Relaxed point defects in CdZnTeSe (R3m)

Each is one defect in a periodic cell, named by the atoms that it adds and removes. Nearby atoms may have rearranged, and its site needn't be the most stable one. Unless it was free, the lattice is the bulk crystal's, which may come from another functional.

One interstitial Cd atom (Cd25Se24Te24Zn24, charge +2), relaxed in r2SCAN+rVV10:
97
Lattice="12.9258 7.4627 0 12.9258 -7.4627 0 -4.3086 4.9752 -14.0502" pbc="T T T"
Cd 8.639 -2.471 -14.024
Cd 6.464 1.227 -14.026
Cd 10.754 1.261 -14.026
Cd -0.022 4.965 -14.04
Cd 8.64 4.965 -14.047
Cd 12.91 4.99 -14.021
Cd 17.234 5.005 -14.044
Cd 10.795 8.721 -14.02
Cd 15.082 8.69 -14.023
Cd 6.604 8.795 -13.961
Cd 14.955 1.322 -13.942
Cd 4.308 4.835 -13.938
Se 4.311 0.01 -13.131
Se 8.618 0.006 -13.132
Se 12.888 -0.02 -13.126
Se -2.158 3.732 -13.126
Se 2.114 3.715 -13.118
Se 6.505 3.715 -13.125
Se 10.777 3.734 -13.13
Se 15.084 3.781 -13.119
Se 19.387 3.784 -13.122
Se 8.657 7.441 -13.128
Se 4.315 7.472 -13.129
Se 12.93 7.467 -13.126
Zn 4.315 0.007 -10.695
Zn 8.613 0.004 -10.695
Zn 12.902 0.014 -10.681
Zn -2.158 3.732 -10.688
Zn 2.144 3.705 -10.673
Zn 6.463 3.716 -10.68
Zn 10.772 3.738 -10.693
Zn 19.397 3.748 -10.677
Zn 15.065 3.756 -10.674
Zn 8.637 7.473 -10.684
Zn 12.923 7.471 -10.688
Zn 4.299 7.468 -10.522
Te 6.464 -1.234 -9.827
Te 10.764 -1.243 -9.832
Te -0.01 2.488 -9.821
Te 4.31 2.489 -9.828
Te 8.622 2.489 -9.838
Te 12.924 2.495 -9.831
Te 17.231 2.511 -9.833
Te 2.132 6.21 -9.845
Te 6.478 6.215 -9.843
Te 10.777 6.218 -9.83
Te 15.083 6.238 -9.837
Te 8.615 9.952 -9.837
Cd 6.457 -1.244 -7.027
Cd 10.782 -1.25 -7.033
Cd 15.057 -1.229 -7.033
Cd 0.002 2.486 -7.022
Cd 4.304 2.483 -7.027
Cd 8.621 2.489 -7.044
Cd 12.94 2.487 -7.029
Cd 17.237 2.494 -7.018
Cd 21.547 2.466 -7.039
Cd 6.465 6.234 -7.028
Cd 10.778 6.235 -7.031
Cd 15.106 6.239 -7.042
Se 4.305 4.983 -6.15
Se 8.619 -2.49 -6.143
Se 12.927 -2.489 -6.126
Se 2.157 1.249 -6.121
Se 10.772 1.247 -6.144
Se 15.086 1.247 -6.125
Se 19.388 1.248 -6.128
Se 6.472 1.252 -6.132
Se 8.62 4.974 -6.143
Se 12.936 4.981 -6.144
Se 17.236 4.978 -6.124
Se 10.773 8.71 -6.121
Zn 8.62 -2.737 -3.76
Zn 17.01 -2.358 -3.762
Zn 13.167 5.108 -3.763
Zn 12.913 -2.489 -3.705
Zn 6.407 1.217 -3.728
Zn 10.85 1.199 -3.743
Zn 19.383 1.238 -3.704
Zn 23.705 1.23 -3.702
Zn 2.174 1.259 -3.702
Zn 15.077 1.254 -3.702
Zn 17.258 4.985 -3.703
Zn 8.622 5.061 -3.74
Te 10.871 3.783 -2.851
Te 10.797 -3.754 -2.791
Te 15.05 -3.735 -2.788
Te 8.629 -0.105 -2.836
Te 4.305 -0.004 -2.798
Te 12.951 -0.012 -2.804
Te 17.231 0.033 -2.788
Te 21.543 0.025 -2.8
Te 15.123 3.723 -2.789
Te 19.374 3.712 -2.788
Te 6.371 3.8 -2.841
Te 12.943 7.497 -2.792
Cd 8.622 2.493 -1.755

Te in place of one Zn atom (Cd24Se24Te25Zn23, charge +2), relaxed in r2SCAN+rVV10:
96
Lattice="12.9258 7.4627 0 12.9258 -7.4627 0 -4.3086 4.9752 -14.0502" pbc="T T T"
Cd 10.788 1.251 -14.044
Cd 15.081 1.253 -14.041
Cd 17.236 4.945 -14.032
Cd -0.018 4.988 -14.035
Cd 8.644 4.976 -14.036
Cd 12.928 4.956 -14.026
Cd 6.478 8.704 -14.04
Cd 10.762 8.701 -14.035
Cd 8.62 12.42 -14.042
Cd 6.465 1.245 -13.882
Cd 4.309 4.986 -13.869
Cd 2.127 1.234 -13.85
Se 8.643 -0.014 -13.154
Se 12.937 0.005 -13.162
Se -2.151 3.722 -13.156
Se 19.395 3.725 -13.153
Se 8.616 7.451 -13.152
Se 4.304 -0.025 -13.139
Se 2.133 3.745 -13.121
Se 6.486 3.745 -13.123
Se 10.774 3.722 -13.141
Se 15.083 3.731 -13.141
Se 12.888 7.434 -13.112
Se 4.313 7.495 -13.129
Zn 4.293 0.007 -10.69
Zn 8.636 0.015 -10.716
Zn 12.954 0.021 -10.728
Zn -2.134 3.711 -10.723
Zn 2.15 3.745 -10.669
Zn 6.468 3.737 -10.67
Zn 10.777 3.727 -10.705
Zn 15.091 3.739 -10.707
Zn 19.38 3.726 -10.72
Zn 8.615 7.437 -10.72
Zn 12.913 7.438 -10.67
Zn 4.318 7.476 -10.688
Te 6.47 -1.237 -9.89
Te 10.796 -1.246 -9.908
Te 12.936 2.494 -9.851
Te 8.622 9.939 -9.899
Te 0.005 2.474 -9.839
Te 4.311 2.491 -9.834
Te 8.625 2.485 -9.84
Te 17.241 2.497 -9.84
Te 2.162 6.232 -9.84
Te 6.464 6.225 -9.831
Te 10.761 6.207 -9.833
Te 15.083 6.214 -9.829
Cd 6.362 -1.178 -7.11
Cd 10.915 -1.167 -7.138
Cd 21.549 2.344 -7.127
Cd 12.959 2.504 -7.055
Cd 15.114 -1.228 -7.043
Cd 0.018 2.476 -7.045
Cd 4.304 2.494 -7.028
Cd 8.622 2.504 -7.045
Cd 17.234 2.486 -7.048
Cd 6.469 6.208 -7.03
Cd 10.778 6.2 -7.038
Cd 15.078 6.222 -7.029
Se 8.647 -2.49 -6.473
Se 10.782 1.259 -6.151
Se 12.948 -2.495 -6.148
Se 2.164 1.24 -6.125
Se 15.089 1.247 -6.129
Se 19.386 1.247 -6.125
Se 6.478 1.251 -6.122
Se 4.316 4.974 -6.124
Se 8.622 4.978 -6.125
Se 12.932 4.976 -6.126
Se 17.244 4.967 -6.123
Se 10.787 8.703 -6.133
Te 8.584 -2.486 -3.739
Zn 17.223 -2.491 -3.701
Zn 13.024 -2.421 -3.744
Zn 19.393 1.115 -3.716
Zn 23.694 1.137 -3.723
Zn 2.145 1.243 -3.703
Zn 6.369 1.3 -3.709
Zn 10.898 1.295 -3.749
Zn 15.103 1.256 -3.707
Zn 8.621 4.957 -3.705
Zn 12.914 4.973 -3.703
Zn 17.134 5.012 -3.711
Te 15.082 -3.743 -2.808
Te 4.301 -0.002 -2.801
Te 12.955 0.007 -2.805
Te 17.224 -0.015 -2.794
Te 21.553 -0.022 -2.799
Te 10.77 3.73 -2.806
Te 15.051 3.725 -2.801
Te 6.457 3.756 -2.807
Te 12.936 7.453 -2.807
Te 10.979 -3.84 -2.714
Te 8.641 0.254 -2.696
Te 19.157 3.579 -2.67

One Cd vacancy (Cd23Se24Te24Zn24, charge -2), relaxed in r2SCAN+rVV10:
95
Lattice="12.9258 7.4627 0 12.9258 -7.4627 0 -4.3086 4.9752 -14.0502" pbc="T T T"
Cd 2.173 1.235 -14.041
Cd 6.599 1.162 -13.997
Cd 10.638 1.162 -13.994
Cd 15.064 1.237 -14.038
Cd -0.141 4.903 -13.996
Cd 17.371 4.902 -14
Cd 8.618 4.997 -14.04
Cd 6.464 8.863 -14
Cd 10.766 8.87 -13.997
Se 8.619 -0.27 -13.227
Se 4.331 -0.011 -13.172
Se 12.905 -0.01 -13.168
Se 2.128 3.745 -13.167
Se 6.465 3.707 -13.169
Se 10.77 3.706 -13.166
Se 15.103 3.748 -13.168
Se -2.392 3.872 -13.228
Se 19.619 3.865 -13.232
Se 4.331 7.478 -13.168
Se 8.617 7.49 -13.172
Se 12.903 7.482 -13.169
Zn 8.614 -0.009 -10.854
Zn -2.159 3.733 -10.856
Zn 19.391 3.731 -10.86
Zn 4.338 -0.001 -10.739
Zn 12.894 -0.013 -10.734
Zn 2.157 3.737 -10.73
Zn 6.48 3.743 -10.732
Zn 10.768 3.734 -10.729
Zn 15.087 3.737 -10.732
Zn 4.312 7.476 -10.732
Zn 8.633 7.494 -10.74
Zn 12.942 7.481 -10.733
Te 6.482 -1.256 -9.859
Te 10.751 -1.255 -9.852
Te -0.013 2.507 -9.864
Te 8.621 2.465 -9.864
Te 17.253 2.504 -9.865
Te 6.476 6.231 -9.852
Te 10.782 6.227 -9.854
Te 15.093 6.231 -9.851
Te 8.619 9.976 -9.856
Te 4.317 2.494 -9.849
Te 12.931 2.487 -9.848
Te 2.153 6.231 -9.848
Cd 6.462 -1.253 -7.062
Cd 10.774 -1.248 -7.057
Cd 21.559 2.479 -7.056
Cd 15.07 -1.244 -7.029
Cd -0.007 2.477 -7.045
Cd 4.293 2.475 -7.028
Cd 8.614 2.484 -7.046
Cd 12.922 2.504 -7.026
Cd 17.237 2.493 -7.047
Cd 6.463 6.218 -7.033
Cd 10.781 6.227 -7.035
Cd 15.069 6.225 -7.03
Se 8.618 -2.493 -6.131
Se 12.92 -2.495 -6.116
Se 2.139 1.241 -6.104
Se 6.459 1.236 -6.127
Se 10.77 1.241 -6.124
Se 15.08 1.25 -6.119
Se 19.394 1.248 -6.125
Se 4.305 4.971 -6.12
Se 8.622 4.974 -6.126
Se 12.924 4.985 -6.1
Se 17.231 4.979 -6.123
Se 10.776 8.703 -6.103
Zn 8.643 -2.514 -3.683
Zn 12.916 -2.518 -3.66
Zn 17.208 -2.512 -3.665
Zn 6.436 1.224 -3.675
Zn 19.42 1.238 -3.673
Zn 10.766 1.274 -3.671
Zn 15.07 1.274 -3.662
Zn 8.636 4.986 -3.671
Zn 17.214 4.991 -3.669
Zn 2.02 1.166 -3.642
Zn 23.821 1.159 -3.644
Zn 12.922 5.12 -3.638
Te 10.774 -3.771 -2.792
Te 15.069 -3.766 -2.79
Te 4.278 0.01 -2.795
Te 8.616 -0.009 -2.822
Te 12.918 -0.004 -2.816
Te 17.237 0 -2.824
Te 21.569 0.005 -2.795
Te 6.466 3.727 -2.816
Te 19.388 3.736 -2.816
Te 10.792 3.75 -2.797
Te 15.059 3.754 -2.795
Te 12.924 7.458 -2.538
Cd 8.616 -0.001 -0.004
Cd 17.233 0.004 -0.004

One Zn vacancy (Cd24Se24Te24Zn23, charge -2), relaxed in r2SCAN+rVV10:
95
Lattice="12.9258 7.4627 0 12.9258 -7.4627 0 -4.3086 4.9752 -14.0502" pbc="T T T"
Se 4.313 0.036 -13.174
Se 8.617 0.008 -13.157
Se 12.939 -0.002 -13.166
Se -2.139 3.734 -13.167
Se 2.187 3.719 -13.173
Se 6.445 3.721 -13.171
Se 10.77 3.733 -13.163
Se 15.091 3.742 -13.165
Se 19.389 3.743 -13.168
Se 4.313 7.461 -13.155
Se 8.617 7.459 -13.165
Se 12.934 7.468 -13.157
Zn 4.33 0.011 -10.749
Zn 8.626 0.003 -10.722
Zn 12.93 0.003 -10.726
Zn -2.146 3.744 -10.726
Zn 2.163 3.733 -10.75
Zn 6.47 3.736 -10.746
Zn 10.777 3.736 -10.724
Zn 15.094 3.745 -10.726
Zn 19.408 3.749 -10.727
Zn 4.314 7.47 -10.721
Zn 8.625 7.48 -10.726
Zn 12.936 7.474 -10.725
Te 4.315 2.496 -9.85
Te 6.47 -1.234 -9.838
Te 10.782 -1.236 -9.838
Te 0.011 2.495 -9.841
Te 8.623 2.496 -9.838
Te 12.939 2.495 -9.844
Te 17.248 2.498 -9.842
Te 2.161 6.221 -9.845
Te 6.474 6.222 -9.846
Te 10.778 6.224 -9.844
Te 15.095 6.234 -9.847
Te 8.628 9.958 -9.839
Cd 6.582 -1.315 -7.004
Cd 10.648 -1.315 -6.998
Cd 15.055 -1.259 -7.021
Cd -0.014 2.502 -7.011
Cd 4.336 2.467 -7.028
Cd 8.618 2.467 -7.009
Cd 12.904 2.473 -7.013
Cd 17.255 2.499 -7.008
Cd 21.54 2.628 -6.998
Cd 6.465 6.245 -7.021
Cd 15.107 6.21 -7.022
Cd 10.769 6.253 -7.013
Se 12.905 -2.475 -6.118
Se 2.154 1.247 -6.132
Se 6.466 1.219 -6.119
Se 10.773 1.22 -6.12
Se 15.086 1.244 -6.135
Se 19.409 1.253 -6.118
Se 4.309 4.972 -6.143
Se 8.619 4.973 -6.131
Se 12.927 4.978 -6.138
Se 17.254 4.987 -6.119
Se 10.755 8.725 -6.118
Se 8.615 -2.487 -5.923
Zn 17.234 -2.486 -3.696
Zn 2.185 1.23 -3.68
Zn 15.055 1.231 -3.684
Zn 8.622 5.004 -3.681
Zn 12.925 4.979 -3.69
Zn 12.842 -2.563 -3.649
Zn 6.577 1.204 -3.649
Zn 10.67 1.198 -3.65
Zn 19.374 1.352 -3.647
Zn 23.725 1.373 -3.649
Zn 17.323 4.899 -3.649
Te 10.611 -3.626 -2.905
Te 8.625 -0.183 -2.902
Te 19.547 3.816 -2.904
Te 15.084 -3.734 -2.832
Te 4.339 -0.014 -2.843
Te 12.906 -0.018 -2.838
Te 17.234 0.003 -2.834
Te 21.554 0.029 -2.842
Te 6.466 3.733 -2.839
Te 10.773 3.729 -2.834
Te 15.083 3.73 -2.833
Te 12.929 7.469 -2.834
Cd 10.797 -3.736 -0.155
Cd 8.627 0.025 -0.153
Cd 19.376 3.724 -0.154
Cd 15.083 -3.738 -0.026
Cd 0.012 0.01 -0.025
Cd 4.349 -0.016 -0.037
Cd 12.901 -0.015 -0.036
Cd 17.234 0.009 -0.028
Cd 21.549 0.045 -0.038
Cd 6.478 3.737 -0.032
Cd 10.767 3.738 -0.027
Cd 15.087 3.726 -0.026
